Relaxed structures: Pt3In8Ga

In Pt3In8Ga, one Pt atom in 6 was replaced by Al, Co or Ni. All runs used one cell of 24 atoms, in which the atoms and the lattice relaxed.

Pt3In8Ga (Pm-3m), relaxed in r2SCAN+rVV10:
{"group": "Pm-3m", "cell": {"a": 6.413}, "sites": [["Ga", "1a", 0, 0, 0], ["In", "8g", 0.2538, 0.2538, 0.2538], ["Pt", "3c", 0, 0.5, 0.5]]}

Pt3In8Ga (Pm-3m), relaxed in HSE06:
{"group": "Pm-3m", "cell": {"a": 6.447}, "sites": [["Ga", "1a", 0, 0, 0], ["In", "8g", 0.2544, 0.2544, 0.2544], ["Pt", "3c", 0, 0.5, 0.5]]}

Al substituting for Pt in Pt3In8Ga (Pm-3m), 1 in 6, relaxed in r2SCAN:
{"group": "I4/mmm", "cell": {"a": 9.172, "c": 12.982}, "sites": [["Al", "2a", 0, 0, 0], ["Ga", "4c", 0, 0.5, 0], ["In", "16n", 0, 0.2435, 0.3737], ["In", "16n", 0, 0.2529, 0.1314], ["Pt", "2b", 0, 0, 0.5], ["Pt", "8f", 0.25, 0.25, 0.25]]}

Al substituting for Pt in Pt3In8Ga (Pm-3m), 1 in 6, relaxed in PBEsol:
{"group": "I4/mmm", "cell": {"a": 9.125, "c": 12.931}, "sites": [["Al", "2a", 0, 0, 0], ["Ga", "4c", 0, 0.5, 0], ["In", "16n", 0, 0.2436, 0.3736], ["In", "16n", 0, 0.2529, 0.1313], ["Pt", "2b", 0, 0, 0.5], ["Pt", "8f", 0.25, 0.25, 0.25]]}

Al substituting for Pt in Pt3In8Ga (Pm-3m), 1 in 6, relaxed in r2SCAN+rVV10:
{"group": "I4/mmm", "cell": {"a": 9.127, "c": 12.91}, "sites": [["Al", "2a", 0, 0, 0], ["Ga", "4c", 0, 0.5, 0], ["In", "16n", 0, 0.2439, 0.3738], ["In", "16n", 0, 0.2529, 0.1311], ["Pt", "2b", 0, 0, 0.5], ["Pt", "8f", 0.25, 0.25, 0.25]]}

Al substituting for Pt in Pt3In8Ga (Pm-3m), 1 in 6, relaxed in HSE06:
{"group": "I4/mmm", "cell": {"a": 9.175, "c": 13.015}, "sites": [["Al", "2a", 0, 0, 0], ["Ga", "4c", 0, 0.5, 0], ["In", "16n", 0, 0.2429, 0.3737], ["In", "16n", 0, 0.253, 0.1321], ["Pt", "2b", 0, 0, 0.5], ["Pt", "8f", 0.25, 0.25, 0.25]]}

Co substituting for Pt in Pt3In8Ga (Pm-3m), 1 in 6, relaxed in r2SCAN:
{"group": "I4/mmm", "cell": {"a": 9.096, "c": 12.761}, "sites": [["Co", "2a", 0, 0, 0], ["Ga", "4c", 0, 0.5, 0], ["In", "16n", 0, 0.2376, 0.1224], ["In", "16n", 0, 0.2478, 0.3722], ["Pt", "2b", 0, 0, 0.5], ["Pt", "8f", 0.25, 0.25, 0.25]]}

Co substituting for Pt in Pt3In8Ga (Pm-3m), 1 in 6, relaxed in PBEsol:
{"group": "I4/mmm", "cell": {"a": 9.05, "c": 12.696}, "sites": [["Co", "2a", 0, 0, 0], ["Ga", "4c", 0, 0.5, 0], ["In", "16n", 0, 0.2376, 0.1224], ["In", "16n", 0, 0.2478, 0.3723], ["Pt", "2b", 0, 0, 0.5], ["Pt", "8f", 0.25, 0.25, 0.25]]}

Co substituting for Pt in Pt3In8Ga (Pm-3m), 1 in 6, relaxed in r2SCAN+rVV10:
{"group": "I4/mmm", "cell": {"a": 9.05, "c": 12.7}, "sites": [["Co", "2a", 0, 0, 0], ["Ga", "4c", 0, 0.5, 0], ["In", "16n", 0, 0.2378, 0.1223], ["In", "16n", 0, 0.2481, 0.3724], ["Pt", "2b", 0, 0, 0.5], ["Pt", "8f", 0.25, 0.25, 0.25]]}

Co substituting for Pt in Pt3In8Ga (Pm-3m), 1 in 6, relaxed in HSE06:
{"group": "I4/mmm", "cell": {"a": 9.102, "c": 12.752}, "sites": [["Co", "2a", 0, 0, 0], ["Ga", "4c", 0, 0.5, 0], ["In", "16n", 0, 0.2371, 0.1223], ["In", "16n", 0, 0.2475, 0.3721], ["Pt", "2b", 0, 0, 0.5], ["Pt", "8f", 0.25, 0.25, 0.25]]}

Ni substituting for Pt in Pt3In8Ga (Pm-3m), 1 in 6, relaxed in r2SCAN:
{"group": "I4/mmm", "cell": {"a": 9.099, "c": 12.767}, "sites": [["Ga", "4c", 0, 0.5, 0], ["In", "16n", 0, 0.2394, 0.1235], ["In", "16n", 0, 0.2472, 0.3725], ["Ni", "2a", 0, 0, 0], ["Pt", "2b", 0, 0, 0.5], ["Pt", "8f", 0.25, 0.25, 0.25]]}

Ni substituting for Pt in Pt3In8Ga (Pm-3m), 1 in 6, relaxed in PBEsol:
{"group": "I4/mmm", "cell": {"a": 9.058, "c": 12.702}, "sites": [["Ga", "4c", 0, 0.5, 0], ["In", "16n", 0, 0.2394, 0.1235], ["In", "16n", 0, 0.2472, 0.3726], ["Ni", "2a", 0, 0, 0], ["Pt", "2b", 0, 0, 0.5], ["Pt", "8f", 0.25, 0.25, 0.25]]}

Ni substituting for Pt in Pt3In8Ga (Pm-3m), 1 in 6, relaxed in r2SCAN+rVV10:
{"group": "I4/mmm", "cell": {"a": 9.052, "c": 12.709}, "sites": [["Ga", "4c", 0, 0.5, 0], ["In", "16n", 0, 0.2396, 0.1234], ["In", "16n", 0, 0.2474, 0.3727], ["Ni", "2a", 0, 0, 0], ["Pt", "2b", 0, 0, 0.5], ["Pt", "8f", 0.25, 0.25, 0.25]]}

Ni substituting for Pt in Pt3In8Ga (Pm-3m), 1 in 6, relaxed in HSE06:
{"group": "I4/mmm", "cell": {"a": 9.103, "c": 12.778}, "sites": [["Ga", "4c", 0, 0.5, 0], ["In", "16n", 0, 0.2396, 0.124], ["In", "16n", 0, 0.2467, 0.3724], ["Ni", "2a", 0, 0, 0], ["Pt", "2b", 0, 0, 0.5], ["Pt", "8f", 0.25, 0.25, 0.25]]}
